Relaxed surfaces of YCu2Sb2 (P4/nmm)

Miller indices refer to the conventional cell with roughly a = 4.3 Å, c = 10.2 Å. A slab's termination, or an adsorbate's site, needn't be the most stable one. Unless it was free, the lattice is the bulk crystal's, which may come from another functional.

A (102) slab (16 Cu, 16 Sb and 8 Y atoms), relaxed in r2SCAN with the first 12 atoms held:
40
Lattice="4.5379 0 0 0 13.6424 0 0 0 28.8012" pbc="T T F"
Sb 1.134 2.84 12.671
Sb 3.403 6.331 12.742
Y 3.403 0.463 13.591
Cu 3.403 3.831 13.554
Sb 3.403 10.652 13.554
Cu 3.403 8.164 14.375
Cu 1.134 11.631 14.426
Cu 1.134 2.322 15.248
Y 1.134 5.69 15.21
Sb 1.134 9.143 15.248
Sb 3.403 3.312 16.13
Sb 1.134 13.464 16.059
Sb 1.134 0.451 6.967
Cu 1.134 2.504 8.609
Y 1.134 11.671 8.946
Sb 3.403 0.682 8.975
Sb 1.134 5.351 9.152
Cu 1.134 7.984 9.257
Sb 3.403 9.356 9.306
Cu 3.403 6.739 10.061
Y 3.403 3.555 10.472
Cu 1.134 1.244 10.647
Cu 3.403 11.254 11.047
Cu 1.134 5.396 11.788
Sb 1.134 12.596 11.78
Y 1.134 8.579 12.06
Y 3.403 11.215 16.741
Cu 3.403 0.757 17.013
Sb 3.403 7.199 17.022
Cu 1.134 8.541 17.754
Cu 3.403 4.909 18.155
Y 1.134 2.598 18.33
Cu 1.134 13.056 18.741
Sb 1.134 10.439 19.496
Cu 3.403 11.811 19.544
Sb 3.403 0.801 19.649
Sb 1.134 5.471 19.827
Y 3.403 8.124 19.855
Cu 3.403 3.649 20.192
Sb 3.403 5.701 21.834

A (103) slab (16 Cu, 16 Sb and 8 Y atoms), relaxed in r2SCAN with the first 20 atoms held:
40
Lattice="4.5379 0 0 0 17.0023 0 0 0 24.8148" pbc="T T F"
Cu 1.134 7.01 10.369
Sb 3.403 15.511 10.369
Sb 1.134 4.399 10.665
Cu 3.403 12.909 10.678
Y 1.134 10.318 11.003
Y 3.403 1.885 11.094
Sb 3.403 7.805 11.431
Cu 1.134 16.297 11.419
Cu 3.403 5.193 11.728
Sb 1.134 13.695 11.728
Cu 1.134 3.377 13.087
Sb 3.403 11.878 13.087
Sb 1.134 0.765 13.384
Cu 3.403 9.275 13.396
Y 1.134 6.685 13.721
Y 3.403 15.254 13.812
Sb 3.403 4.172 14.149
Cu 1.134 12.664 14.137
Cu 3.403 1.56 14.446
Sb 1.134 10.061 14.446
Sb 3.403 3.442 6.846
Sb 1.134 7.811 7.854
Cu 1.134 10.333 8.222
Cu 3.403 1.498 8.33
Cu 1.134 3.046 8.336
Sb 3.403 11.627 8.462
Sb 1.134 0.317 8.834
Y 3.403 5.752 8.751
Y 1.134 13.854 8.786
Cu 3.403 8.975 8.889
Cu 1.134 16.598 15.925
Sb 3.403 8.253 15.981
Y 3.403 11.719 16.029
Y 1.134 2.818 16.063
Sb 1.134 13.946 16.353
Cu 3.403 5.524 16.479
Cu 1.134 7.073 16.485
Cu 3.403 15.239 16.593
Sb 3.403 0.759 16.961
Sb 1.134 5.128 17.968

A (104) slab (20 Cu, 20 Sb and 10 Y atoms), relaxed in r2SCAN with the first 15 atoms held:
50
Lattice="4.5379 0 0 0 20.814 0 0 0 26.4501" pbc="T T F"
Sb 1.134 8.466 12.138
Sb 1.134 16.245 12.091
Cu 1.134 18.873 12.138
Cu 1.134 11.086 12.172
Y 3.403 13.697 12.188
Y 1.134 1.256 13.199
Cu 3.403 3.867 13.215
Sb 3.403 6.487 13.248
Cu 3.403 16.894 13.248
Sb 3.403 19.522 13.295
Sb 1.134 12.287 14.312
Sb 1.134 4.508 14.359
Cu 1.134 7.129 14.392
Y 3.403 9.74 14.408
Cu 1.134 14.916 14.359
Sb 1.134 3.051 7.726
Sb 3.403 16.152 7.792
Y 3.403 1.069 8.341
Cu 1.134 5.575 8.314
Cu 1.134 17.394 8.365
Sb 3.403 6.857 8.586
Cu 3.403 4.207 8.747
Y 1.134 9.045 9.269
Cu 3.403 14.138 9.349
Sb 1.134 19.876 9.5
Sb 1.134 12.71 9.735
Cu 1.134 15.332 9.654
Cu 1.134 1.715 10.145
Y 3.403 17.714 10.395
Sb 3.403 10.577 10.923
Cu 3.403 7.756 10.972
Cu 3.403 20.78 11.003
Sb 3.403 2.674 11.058
Y 1.134 5.08 11.106
Sb 3.403 2.123 15.425
Cu 3.403 12.942 15.4
Sb 3.403 15.603 15.479
Y 1.134 17.945 15.807
Cu 3.403 20.234 15.752
Y 3.403 5.99 16.143
Cu 1.134 2.714 16.308
Sb 1.134 8.174 16.739
Cu 1.134 10.876 16.677
Sb 1.134 0.132 17
Cu 3.403 9.449 17.169
Y 1.134 14.101 17.252
Cu 3.403 16.544 17.778
Sb 3.403 11.919 17.851
Sb 3.403 19.071 18.168
Sb 1.134 16.734 19.019
